Relaxed structures from a DFT study of Al substituting for Ni at the Σ3 (111)[1-10] symmetric tilt grain boundary in CsCl-type NiAl

They can include metastable forms and reference structures, such as a clean host or a free molecule. Learned potentials proposed many of the starting structures, and made any amorphous part.

A bicrystal and its third vector (65 Al and 63 Ni atoms), relaxed in r2SCAN:
128
Lattice="8.0999 0 -0.0003 4.05 7.0148 -0.0003 -0.0009 -0.0005 27.2029" pbc="T T T"
Al 1.019 0.589 0.001
Al 5.069 0.589 0.001
Al 3.044 4.096 0.001
Al 7.093 4.096 0.001
Ni 5.069 2.927 1.18
Ni 9.119 2.925 1.18
Ni 7.092 6.435 1.18
Ni 11.145 6.435 1.18
Al 3.044 1.758 1.758
Al 7.093 1.758 1.758
Al 5.068 5.264 1.758
Al 9.118 5.265 1.751
Ni 1.019 0.588 2.575
Ni 5.068 0.587 2.578
Ni 3.043 4.096 2.578
Ni 7.094 4.096 2.578
Al 5.069 2.927 3.528
Al 9.119 2.927 3.525
Al 7.094 6.434 3.525
Al 11.143 6.434 3.525
Ni 3.043 1.757 4.283
Ni 7.095 1.757 4.284
Ni 5.069 5.266 4.283
Ni 9.119 5.265 4.276
Al 1.019 0.589 5.102
Al 5.069 0.592 5.111
Al 3.046 4.094 5.111
Al 7.091 4.095 5.111
Ni 5.069 2.927 5.993
Ni 9.119 2.924 5.982
Ni 7.091 6.436 5.982
Ni 11.147 6.436 5.982
Al 9.119 5.265 6.741
Al 3.047 1.76 6.777
Al 7.09 1.76 6.776
Al 5.069 5.261 6.776
Ni 1.018 0.588 7.557
Ni 5.068 0.573 7.594
Ni 3.03 4.103 7.594
Ni 7.107 4.104 7.594
Al 5.068 2.927 8.442
Al 9.119 2.92 8.471
Al 7.088 6.437 8.471
Al 11.149 6.437 8.471
Ni 9.118 5.265 9.162
Ni 3.05 1.761 9.259
Ni 7.086 1.761 9.258
Ni 5.068 5.257 9.258
Al 1.018 0.588 9.974
Al 5.069 0.549 10.055
Al 3.01 4.116 10.055
Al 7.128 4.115 10.055
Ni 5.069 2.927 10.909
Ni 9.119 2.83 11.13
Ni 7.01 6.483 11.13
Ni 11.228 6.483 11.13
Al 3.161 1.825 11.745
Al 6.978 1.825 11.744
Al 5.069 5.13 11.744
Al 9.119 5.265 11.71
Ni 5.069 0.576 12.429
Ni 3.033 4.103 12.429
Ni 7.105 4.102 12.429
Al 1.019 0.589 12.542
Al 5.069 2.927 13.619
Al 9.119 3.086 13.672
Al 7.232 6.355 13.672
Al 11.006 6.355 13.672
Ni 1.019 0.589 14.802
Ni 5.069 0.588 14.824
Ni 3.043 4.097 14.824
Ni 7.095 4.097 14.824
Al 3.044 1.758 15.377
Al 7.094 1.758 15.377
Al 5.069 5.265 15.377
Al 9.119 5.265 15.496
Ni 5.069 2.927 16.213
Ni 9.119 2.905 16.219
Ni 7.075 6.445 16.219
Ni 11.163 6.445 16.219
Al 1.018 0.588 17.175
Al 5.068 0.584 17.169
Al 3.04 4.098 17.169
Al 7.097 4.098 17.169
Ni 3.044 1.758 17.918
Ni 7.092 1.758 17.918
Ni 5.068 5.264 17.918
Ni 9.118 5.264 17.986
Al 5.068 2.926 18.748
Al 9.118 2.922 18.757
Al 7.089 6.436 18.757
Al 11.147 6.436 18.756
Ni 1.018 0.588 19.628
Ni 5.068 0.588 19.621
Ni 3.043 4.095 19.621
Ni 7.092 4.095 19.62
Al 3.043 1.758 20.42
Al 7.093 1.758 20.42
Al 5.068 5.264 20.42
Al 9.118 5.265 20.441
Ni 5.069 2.927 21.217
Ni 9.119 2.923 21.23
Ni 7.09 6.436 21.23
Ni 11.147 6.436 21.23
Al 1.018 0.588 22.096
Al 5.068 0.589 22.093
Al 3.044 4.095 22.092
Al 7.092 4.095 22.092
Ni 3.043 1.758 22.914
Ni 7.093 1.757 22.914
Ni 5.068 5.265 22.914
Ni 9.118 5.265 22.921
Al 5.068 2.926 23.676
Al 9.118 2.926 23.68
Al 7.092 6.434 23.68
Al 11.143 6.434 23.68
Ni 1.017 0.588 24.629
Ni 5.067 0.588 24.624
Ni 3.042 4.095 24.624
Ni 7.092 4.095 24.624
Al 3.042 1.757 25.446
Al 7.092 1.757 25.446
Al 5.067 5.264 25.446
Al 9.117 5.264 25.451
Ni 5.067 2.926 26.02
Ni 9.117 2.926 26.022
Ni 7.092 6.433 26.022
Ni 11.143 6.433 26.022

A bicrystal and its third vector (64 Al and 64 Ni atoms), relaxed in r2SCAN:
128
Lattice="8.0999 0 0 4.05 7.0148 0 0 0 27.1272" pbc="T T T"
Al 1.012 0.585 0
Al 5.062 0.585 0
Al 3.037 4.092 0
Al 7.087 4.092 0
Ni 5.062 2.923 1.181
Ni 9.112 2.923 1.181
Ni 7.087 6.43 1.181
Ni 11.137 6.43 1.181
Al 3.037 1.754 1.759
Al 7.087 1.754 1.759
Al 5.062 5.261 1.759
Al 9.112 5.261 1.759
Ni 1.012 0.585 2.581
Ni 5.062 0.585 2.581
Ni 3.037 4.092 2.581
Ni 7.087 4.092 2.581
Al 5.062 2.923 3.525
Al 9.112 2.923 3.525
Al 7.087 6.43 3.525
Al 11.137 6.43 3.525
Ni 3.037 1.754 4.291
Ni 7.087 1.754 4.291
Ni 5.062 5.261 4.291
Ni 9.112 5.261 4.291
Al 1.012 0.585 5.114
Al 5.062 0.585 5.114
Al 3.037 4.092 5.114
Al 7.087 4.092 5.114
Ni 5.062 2.923 5.976
Ni 9.112 2.923 5.976
Ni 7.087 6.43 5.976
Ni 11.137 6.43 5.976
Al 3.037 1.754 6.782
Al 7.087 1.754 6.782
Al 5.062 5.261 6.782
Al 9.112 5.261 6.782
Ni 1.012 0.585 7.587
Ni 5.062 0.585 7.587
Ni 3.037 4.092 7.587
Ni 7.087 4.092 7.587
Al 5.062 2.923 8.45
Al 9.112 2.923 8.45
Al 7.087 6.43 8.45
Al 11.137 6.43 8.45
Ni 3.037 1.754 9.272
Ni 7.087 1.754 9.272
Ni 5.062 5.261 9.272
Ni 9.112 5.261 9.272
Al 1.012 0.585 10.039
Al 5.062 0.585 10.039
Al 3.037 4.092 10.039
Al 7.087 4.092 10.039
Ni 5.062 2.923 10.983
Ni 9.112 2.923 10.983
Ni 7.087 6.43 10.983
Ni 11.137 6.43 10.983
Al 3.037 1.754 11.804
Al 7.087 1.754 11.804
Al 5.062 5.261 11.804
Al 9.112 5.261 11.804
Ni 1.012 0.585 12.382
Ni 5.062 0.585 12.382
Ni 3.037 4.092 12.382
Ni 7.087 4.092 12.382
Al 5.062 2.923 13.564
Al 9.112 2.923 13.564
Al 7.087 6.43 13.564
Al 11.137 6.43 13.564
Ni 1.012 0.585 14.745
Ni 5.062 0.585 14.745
Ni 3.037 4.092 14.745
Ni 7.087 4.092 14.745
Al 3.037 1.754 15.323
Al 7.087 1.754 15.323
Al 5.062 5.261 15.323
Al 9.112 5.261 15.323
Ni 5.062 2.923 16.144
Ni 9.112 2.923 16.144
Ni 7.087 6.43 16.144
Ni 11.137 6.43 16.144
Al 1.012 0.585 17.088
Al 5.062 0.585 17.088
Al 3.037 4.092 17.088
Al 7.087 4.092 17.088
Ni 3.037 1.754 17.855
Ni 7.087 1.754 17.855
Ni 5.062 5.261 17.855
Ni 9.112 5.261 17.855
Al 5.062 2.923 18.678
Al 9.112 2.923 18.678
Al 7.087 6.43 18.678
Al 11.137 6.43 18.678
Ni 1.012 0.585 19.54
Ni 5.062 0.585 19.54
Ni 3.037 4.092 19.54
Ni 7.087 4.092 19.54
Al 3.037 1.754 20.345
Al 7.087 1.754 20.345
Al 5.062 5.261 20.345
Al 9.112 5.261 20.345
Ni 5.062 2.923 21.151
Ni 9.112 2.923 21.151
Ni 7.087 6.43 21.151
Ni 11.137 6.43 21.151
Al 1.012 0.585 22.013
Al 5.062 0.585 22.013
Al 3.037 4.092 22.013
Al 7.087 4.092 22.013
Ni 3.037 1.754 22.836
Ni 7.087 1.754 22.836
Ni 5.062 5.261 22.836
Ni 9.112 5.261 22.836
Al 5.062 2.923 23.602
Al 9.112 2.923 23.602
Al 7.087 6.43 23.602
Al 11.137 6.43 23.602
Ni 1.012 0.585 24.547
Ni 5.062 0.585 24.547
Ni 3.037 4.092 24.547
Ni 7.087 4.092 24.547
Al 3.037 1.754 25.368
Al 7.087 1.754 25.368
Al 5.062 5.261 25.368
Al 9.112 5.261 25.368
Ni 5.062 2.923 25.946
Ni 9.112 2.923 25.946
Ni 7.087 6.43 25.946
Ni 11.137 6.43 25.946

A bicrystal and its third vector (33 Al and 31 Ni atoms), relaxed in r2SCAN:
64
Lattice="4.05 0 -0.0001 0 7.0148 -0.0061 -0.0005 -0.0237 27.3172" pbc="T T T"
Al 3.041 4.096 -0.004
Ni 1.016 2.925 1.175
Ni 3.041 6.436 1.174
Al 3.041 1.759 1.749
Al 1.016 5.263 1.742
Ni 1.016 0.588 2.572
Ni 3.041 4.097 2.572
Al 1.016 2.926 3.524
Al 3.041 6.434 3.52
Ni 3.041 1.754 4.266
Ni 1.016 5.266 4.257
Al 1.016 0.591 5.103
Al 3.041 4.091 5.102
Ni 1.016 2.926 5.992
Ni 3.041 6.433 5.978
Al 1.016 5.261 6.725
Al 3.041 1.758 6.756
Ni 1.016 0.568 7.584
Ni 3.041 4.11 7.595
Al 1.016 2.916 8.457
Al 3.041 6.441 8.473
Ni 1.016 5.248 9.146
Ni 3.041 1.77 9.215
Al 1.016 0.546 10.024
Al 3.041 4.152 10.06
Ni 1.016 2.885 11.02
Ni 3.04 6.543 11.379
Al 3.041 1.898 11.645
Al 1.015 5.164 11.657
Ni 3.04 4.106 12.478
Al 1.016 0.569 12.628
Al 1.015 3.08 13.723
Al 3.04 6.221 13.854
Ni 1.015 0.525 14.901
Ni 3.04 4.025 14.927
Al 3.04 1.701 15.47
Al 1.015 5.208 15.594
Ni 1.015 2.847 16.311
Ni 3.04 6.405 16.338
Al 1.015 0.531 17.285
Al 3.04 4.046 17.279
Ni 3.04 1.705 18.015
Ni 1.015 5.213 18.089
Al 1.015 2.869 18.857
Al 3.04 6.387 18.873
Ni 1.015 0.537 19.741
Ni 3.04 4.042 19.729
Al 3.04 1.707 20.528
Al 1.015 5.213 20.549
Ni 1.015 2.872 21.327
Ni 3.04 6.388 21.347
Al 1.015 0.54 22.207
Al 3.04 4.044 22.203
Ni 3.04 1.707 23.025
Ni 1.015 5.215 23.029
Al 1.015 2.877 23.786
Al 3.04 6.385 23.792
Ni 1.014 0.541 24.74
Ni 3.04 4.047 24.734
Al 3.039 1.709 25.555
Al 1.015 5.216 25.559
Ni 1.014 2.878 26.131
Ni 3.04 6.386 26.133
Al 1.015 0.565 27.314

A bicrystal and its third vector (32 Al and 32 Ni atoms), relaxed in r2SCAN:
64
Lattice="4.05 0 0 0 7.0148 0 0 0 27.1217" pbc="T T T"
Al 1.012 0.584 0
Al 3.037 4.091 0
Ni 1.012 2.921 1.182
Ni 3.037 6.429 1.182
Al 3.037 1.752 1.758
Al 1.012 5.26 1.758
Ni 1.012 0.584 2.58
Ni 3.037 4.091 2.58
Al 1.012 2.922 3.524
Al 3.037 6.43 3.524
Ni 3.037 1.753 4.29
Ni 1.012 5.261 4.29
Al 1.012 0.584 5.113
Al 3.037 4.092 5.113
Ni 1.012 2.923 5.975
Ni 3.037 6.43 5.975
Al 3.037 1.754 6.78
Al 1.012 5.261 6.78
Ni 1.012 0.584 7.586
Ni 3.037 4.092 7.586
Al 1.012 2.923 8.448
Al 3.037 6.43 8.448
Ni 3.037 1.754 9.271
Ni 1.012 5.262 9.271
Al 1.012 0.585 10.037
Al 3.037 4.092 10.037
Ni 1.012 2.924 10.981
Ni 3.037 6.431 10.981
Al 3.037 1.755 11.803
Al 1.012 5.262 11.803
Ni 1.012 0.586 12.379
Ni 3.037 4.094 12.379
Al 1.012 2.924 13.561
Al 3.037 6.431 13.561
Ni 1.012 0.586 14.743
Ni 3.037 4.094 14.743
Al 3.037 1.755 15.319
Al 1.012 5.262 15.319
Ni 1.012 2.924 16.141
Ni 3.037 6.431 16.141
Al 1.012 0.585 17.085
Al 3.037 4.092 17.085
Ni 3.037 1.754 17.851
Ni 1.012 5.262 17.851
Al 1.012 2.923 18.674
Al 3.037 6.43 18.674
Ni 1.012 0.584 19.536
Ni 3.037 4.092 19.536
Al 3.037 1.754 20.341
Al 1.012 5.261 20.341
Ni 1.012 2.923 21.146
Ni 3.037 6.43 21.146
Al 1.012 0.584 22.009
Al 3.037 4.092 22.009
Ni 3.037 1.753 22.832
Ni 1.012 5.261 22.832
Al 1.012 2.922 23.598
Al 3.037 6.43 23.598
Ni 1.012 0.584 24.542
Ni 3.037 4.091 24.542
Al 3.037 1.752 25.364
Al 1.012 5.26 25.364
Ni 1.012 2.921 25.94
Ni 3.037 6.429 25.94

A bicrystal and its third vector (17 Al and 15 Ni atoms), relaxed in r2SCAN:
32
Lattice="4.05 0 0.0002 2.025 3.5074 0.0002 0.0014 0.0008 27.675" pbc="T T T"
Ni 5.064 2.928 1.158
Al 3.039 1.759 1.707
Ni 1.014 0.59 2.556
Al 5.065 2.928 3.503
Ni 3.04 1.759 4.212
Al 1.015 0.59 5.088
Ni 5.066 2.928 5.966
Al 3.041 1.759 6.683
Ni 1.016 0.589 7.611
Al 5.066 2.927 8.443
Ni 3.041 1.758 9.09
Al 1.017 0.589 10.068
Al 3.044 1.759 11.481
Ni 5.069 2.929 11.76
Al 1.019 0.59 12.807
Al 5.069 2.929 14.228
Ni 1.019 0.591 15.176
Al 3.044 1.76 15.884
Ni 5.069 2.929 16.676
Al 1.019 0.591 17.596
Ni 3.044 1.76 18.396
Al 5.069 2.929 19.199
Ni 1.019 0.591 20.063
Al 3.044 1.76 20.877
Ni 5.069 2.929 21.666
Al 1.019 0.591 22.54
Ni 3.044 1.76 23.361
Al 5.069 2.929 24.123
Ni 1.019 0.591 25.076
Al 3.044 1.76 25.886
Ni 5.069 2.929 26.47
Al 1.017 0.59 27.648

A bicrystal and its third vector (NiAl), relaxed in r2SCAN:
{"group": "P6_3/mmc", "cell": {"a": 4.05, "c": 27.133}, "sites": [["Al", "2a", 0, 0, 0], ["Al", "2d", "1/3", "2/3", 0.75], ["Al", "4e", 0, 0, 0.1851], ["Al", "4f", "1/3", "2/3", 0.1201], ["Al", "4f", "1/3", "2/3", 0.5615], ["Ni", "4e", 0, 0, 0.0918], ["Ni", "4f", "1/3", "2/3", 0.0297], ["Ni", "4f", "1/3", "2/3", 0.2064], ["Ni", "4f", "1/3", "2/3", 0.6549]]}
